Relaxed crystal structures

NaH2SI (Pmma), relaxed in HSE06+D3:
{"group": "Pmma", "cell": {"a": 7.727, "b": 4.446, "c": 6.539}, "sites": [["Na", "2a", 0, 0, 0], ["H", "4k", 0.25, 0.2194, 0.4654], ["S", "2e", 0.25, 0, 0.3225], ["I", "2f", 0.25, 0.5, 0.8292]]}

Na3SF (Pm-3m), relaxed in HSE06+D3:
{"group": "Pm-3m", "cell": {"a": 4.295}, "sites": [["S", "1a", 0, 0, 0], ["F", "1b", 0.5, 0.5, 0.5], ["Na", "3c", 0, 0.5, 0.5]]}

Na3OCl (Pm-3m), relaxed in HSE06+D3:
{"group": "Pm-3m", "cell": {"a": 4.38}, "sites": [["Cl", "1a", 0, 0, 0], ["O", "1b", 0.5, 0.5, 0.5], ["Na", "3c", 0, 0.5, 0.5]]}

Na3SeF (Pm-3m), relaxed in HSE06+D3:
{"group": "Pm-3m", "cell": {"a": 4.382}, "sites": [["Se", "1a", 0, 0, 0], ["F", "1b", 0.5, 0.5, 0.5], ["Na", "3c", 0, 0.5, 0.5]]}

Na2HSI (R3m), relaxed in HSE06+D3:
{"group": "R3m", "cell": {"a": 4.416, "c": 19.278}, "sites": [["I", "3a", 0, 0, 0], ["Na", "3a", 0, 0, 0.7648], ["Na", "3a", 0, 0, 0.2331], ["S", "3a", 0, 0, 0.4989], ["H", "3a", 0, 0, 0.5688]]}

NaLi2SF (P4/mmm), relaxed in HSE06+D3:
{"group": "P4/mmm", "cell": {"a": 3.875, "c": 4.166}, "sites": [["S", "1a", 0, 0, 0], ["F", "1d", 0.5, 0.5, 0.5], ["Na", "1c", 0.5, 0.5, 0], ["Li", "2e", 0, 0.5, 0.5]]}

Na3TeF (Pm-3m), relaxed in HSE06+D3:
{"group": "Pm-3m", "cell": {"a": 4.552}, "sites": [["Te", "1a", 0, 0, 0], ["F", "1b", 0.5, 0.5, 0.5], ["Na", "3c", 0, 0.5, 0.5]]}

Na3Li3Te2F2 (R-3m), relaxed in HSE06+D3:
{"group": "R-3m", "cell": {"a": 6.104, "c": 15.137}, "sites": [["Te", "3a", 0, 0, 0], ["Te", "3b", 0, 0, 0.5], ["F", "6c", 0, 0, 0.2671], ["Li", "9e", 0.5, 0, 0], ["Na", "9d", 0.5, 0, 0.5]]}

Na3TeCl (Pm-3m), relaxed in r2SCAN+rVV10:
{"group": "Pm-3m", "cell": {"a": 5.116}, "sites": [["Te", "1a", 0, 0, 0], ["Cl", "1b", 0.5, 0.5, 0.5], ["Na", "3c", 0, 0.5, 0.5]]}

Na2LiTeF (P4/mmm), relaxed in HSE06+D3:
{"group": "P4/mmm", "cell": {"a": 4.482, "c": 4.311}, "sites": [["Te", "1a", 0, 0, 0], ["F", "1d", 0.5, 0.5, 0.5], ["Li", "1c", 0.5, 0.5, 0], ["Na", "2e", 0, 0.5, 0.5]]}

Na2ZnS2 (Ibam), relaxed in HSE06+D3:
{"group": "Ibam", "cell": {"a": 6.288, "b": 10.936, "c": 5.736}, "sites": [["Zn", "4a", 0, 0, 0.25], ["S", "8j", 0.2176, 0.1141, 0], ["Na", "8j", 0.1513, 0.3585, 0]]}
